Relaxed crystal structures

La2NiSnO6 (P21/c), relaxed in HSE06:
{"group": "P2_1/c", "cell": {"a": 5.609, "b": 5.747, "c": 9.739, "beta": 124.82}, "sites": [["La", "4e", 0.2365, 0.0487, 0.7493], ["Ni", "2a", 0, 0, 0], ["Sn", "2d", 0.5, 0, 0.5], ["O", "4e", 0.1574, 0.2026, 0.4506], ["O", "4e", 0.2473, 0.7082, 0.4488], ["O", "4e", 0.3467, 0.0296, 0.2521]]}

Ca2SnTcO6 (P21/c), relaxed in HSE06:
{"group": "P2_1/c", "cell": {"a": 7.829, "b": 5.445, "c": 5.599, "beta": 89.72}, "sites": [["Ca", "4e", 0.2414, 0.9869, 0.0513], ["Tc", "2c", 0, 0, 0.5], ["Sn", "2d", 0.5, 0, 0.5], ["O", "4e", 0.2464, 0.0983, 0.4653], ["O", "4e", 0.0458, 0.7069, 0.2901], ["O", "4e", 0.4441, 0.6962, 0.3006]]}

Sr2SnTcO6 (P21/c), relaxed in HSE06:
{"group": "P2_1/c", "cell": {"a": 8.045, "b": 5.636, "c": 5.614, "beta": 90.26}, "sites": [["Sr", "4e", 0.2413, 0.9987, 0.0166], ["Tc", "2c", 0, 0, 0.5], ["Sn", "2d", 0.5, 0, 0.5], ["O", "4e", 0.2463, 0.0548, 0.4914], ["O", "4e", 0.0256, 0.7395, 0.2606], ["O", "4e", 0.4714, 0.7043, 0.2956]]}

SrSnTc2O6 (R3), relaxed in HSE06:
{"group": "R3", "cell": {"a": 5.609, "c": 13.691}, "sites": [["Sn", "3a", 0, 0, 0.285], ["Sr", "3a", 0, 0, 0.762], ["Tc", "3a", 0, 0, 0.0047], ["Tc", "3a", 0, 0, 0.5093], ["O", "9b", 0.4629, 0, 0.2559], ["O", "9b", 0.55, 0.017, 0.7476]]}

NaSrSnRuO6 (P21), relaxed in HSE06:
{"group": "P2_1", "cell": {"a": 7.941, "b": 5.503, "c": 5.515, "beta": 90}, "sites": [["Na", "2a", 0.2545, 0.998, 0.773], ["Sr", "2a", 0.7552, 0.0085, 0.7294], ["Ru", "2a", 0.0004, 0.0023, 0.2486], ["Sn", "2a", 0.5007, 0.0022, 0.2495], ["O", "2a", 0.2361, 0.0591, 0.24], ["O", "2a", 0.7649, 0.9374, 0.2557], ["O", "2a", 0.0343, 0.7444, 0.0107], ["O", "2a", 0.9655, 0.2739, 0.4826], ["O", "2a", 0.4728, 0.7025, 0.0492], ["O", "2a", 0.5333, 0.302, 0.4505]]}

SnTc2O6 (P42/mnm), relaxed in HSE06:
{"group": "P4_2/mnm", "cell": {"a": 4.659, "c": 9.402}, "sites": [["Sn", "2a", 0, 0, 0], ["Tc", "4e", 0, 0, 0.3325], ["O", "4f", 0.3117, 0.3117, 0], ["O", "8j", 0.3046, 0.3046, 0.3298]]}

BaTcO3 (P63/mmc), relaxed in HSE06:
{"group": "P6_3/mmc", "cell": {"a": 5.784, "c": 9.546}, "sites": [["Ba", "2a", 0, 0, 0], ["Ba", "2c", "1/3", "2/3", 0.25], ["Tc", "4f", "1/3", "2/3", 0.6149], ["O", "6g", 0.5, 0, 0], ["O", "6h", 0.8201, 0.6402, 0.25]]}

Ba2SnTcO6 (P4/mmm), relaxed in HSE06:
{"group": "P4/mmm", "cell": {"a": 4.066, "c": 24.484}, "sites": [["Ba", "2h", 0.5, 0.5, 0.0815], ["Ba", "2h", 0.5, 0.5, 0.2446], ["Ba", "2h", 0.5, 0.5, 0.415], ["Tc", "1a", 0, 0, 0], ["Tc", "2g", 0, 0, 0.1629], ["Sn", "2g", 0, 0, 0.3302], ["Sn", "1b", 0, 0, 0.5], ["O", "2g", 0, 0, 0.0814], ["O", "2g", 0, 0, 0.245], ["O", "2g", 0, 0, 0.4151], ["O", "2f", 0, 0.5, 0], ["O", "4i", 0, 0.5, 0.1632], ["O", "4i", 0, 0.5, 0.3301], ["O", "2e", 0, 0.5, 0.5]]}

K2Ba4Fe4Sn3O17 (R32), relaxed in HSE06:
{"group": "R32", "cell": {"a": 5.8, "c": 51.265}, "sites": [["Sn", "3a", 0, 0, 0], ["Sn", "6c", 0, 0, 0.381], ["Ba", "6c", 0, 0, 0.3109], ["Ba", "6c", 0, 0, 0.0684], ["K", "6c", 0, 0, 0.4665], ["Fe", "6c", 0, 0, 0.2469], ["Fe", "6c", 0, 0, 0.176], ["O", "6c", 0, 0, 0.2126], ["O", "9e", 0.3843, 0, 0.5], ["O", "18f", 0.1657, 0.3314, 0.0236], ["O", "18f", 0.5004, 0.4997, 0.0697]]}

Cs2Ba4Fe4Sn3O17 (R32), relaxed in HSE06:
{"group": "R32", "cell": {"a": 5.835, "c": 51.666}, "sites": [["Sn", "3a", 0, 0, 0], ["Sn", "6c", 0, 0, 0.3805], ["Ba", "6c", 0, 0, 0.3112], ["Ba", "6c", 0, 0, 0.0674], ["Cs", "6c", 0, 0, 0.4622], ["Fe", "6c", 0, 0, 0.2478], ["Fe", "6c", 0, 0, 0.1768], ["O", "6c", 0, 0, 0.2136], ["O", "9e", 0.4078, 0, 0.5], ["O", "18f", 0.1656, 0.3312, 0.0234], ["O", "18f", 0.5007, 0.4995, 0.0689]]}

Ba4Sr2Sn3Tc3O18 (P4/mmm), relaxed in HSE06:
{"group": "P4/mmm", "cell": {"a": 4.044, "c": 24.358}, "sites": [["Sr", "2h", 0.5, 0.5, 0.08], ["Ba", "2h", 0.5, 0.5, 0.2422], ["Ba", "2h", 0.5, 0.5, 0.4143], ["Tc", "1a", 0, 0, 0], ["Tc", "2g", 0, 0, 0.16], ["Sn", "2g", 0, 0, 0.3288], ["Sn", "1b", 0, 0, 0.5], ["O", "2g", 0, 0, 0.0801], ["O", "2g", 0, 0, 0.2431], ["O", "2g", 0, 0, 0.4144], ["O", "2f", 0, 0.5, 0], ["O", "4i", 0, 0.5, 0.1588], ["O", "4i", 0, 0.5, 0.3286], ["O", "2e", 0, 0.5, 0.5]]}

Ba2SnTcO6 (P4/mmm), relaxed in r2SCANh:
{"group": "P4/mmm", "cell": {"a": 4.068, "c": 24.492}, "sites": [["Ba", "2h", 0.5, 0.5, 0.0817], ["Ba", "2h", 0.5, 0.5, 0.2451], ["Ba", "2h", 0.5, 0.5, 0.4152], ["Tc", "1a", 0, 0, 0], ["Tc", "2g", 0, 0, 0.1633], ["Sn", "2g", 0, 0, 0.3306], ["Sn", "1b", 0, 0, 0.5], ["O", "2g", 0, 0, 0.0816], ["O", "2g", 0, 0, 0.2457], ["O", "2g", 0, 0, 0.4153], ["O", "2f", 0, 0.5, 0], ["O", "4i", 0, 0.5, 0.1636], ["O", "4i", 0, 0.5, 0.3305], ["O", "2e", 0, 0.5, 0.5]]}

Ba4Sr2Sn3Tc3O18 (P4/mbm), relaxed in HSE06:
{"group": "P4/mbm", "cell": {"a": 5.696, "c": 24.459}, "sites": [["Ba", "4f", 0, 0.5, 0.082], ["Ba", "4f", 0, 0.5, 0.246], ["Sr", "4f", 0, 0.5, 0.4163], ["Tc", "2a", 0, 0, 0], ["Tc", "4e", 0, 0, 0.1641], ["Sn", "4e", 0, 0, 0.3329], ["Sn", "2b", 0, 0, 0.5], ["O", "4e", 0, 0, 0.082], ["O", "4e", 0, 0, 0.247], ["O", "4e", 0, 0, 0.4165], ["O", "4g", 0.2497, 0.7497, 0], ["O", "8k", 0.2521, 0.7521, 0.1643], ["O", "8k", 0.2123, 0.7123, 0.3341], ["O", "4h", 0.3019, 0.8019, 0.5]]}

Ba4Sr2Sn3Tc3O18 (P-1), relaxed in HSE06:
{"group": "P-1", "cell": {"a": 5.782, "b": 5.787, "c": 14.592, "alpha": 89.64, "beta": 79.27, "gamma": 60.29}, "sites": [["Ba", "2i", 0.1556, 0.9287, 0.7423], ["Ba", "2i", 0.39, 0.8017, 0.4224], ["Sr", "2i", 0.2778, 0.3617, 0.0804], ["Sn", "1a", 0, 0, 0], ["Sn", "2i", 0.4321, 0.2852, 0.8392], ["Tc", "1g", 0, 0.5, 0.5], ["Tc", "2i", 0.1409, 0.4232, 0.3196], ["O", "2i", 0.0673, 0.2323, 0.5943], ["O", "2i", 0.1002, 0.6761, 0.5904], ["O", "2i", 0.1118, 0.4336, 0.7692], ["O", "2i", 0.19, 0.6195, 0.9321], ["O", "2i", 0.2499, 0.8383, 0.0937], ["O", "2i", 0.285, 0.0786, 0.9218], ["O", "2i", 0.3467, 0.0525, 0.2547], ["O", "2i", 0.372, 0.2986, 0.418], ["O", "2i", 0.3924, 0.5301, 0.2448]]}
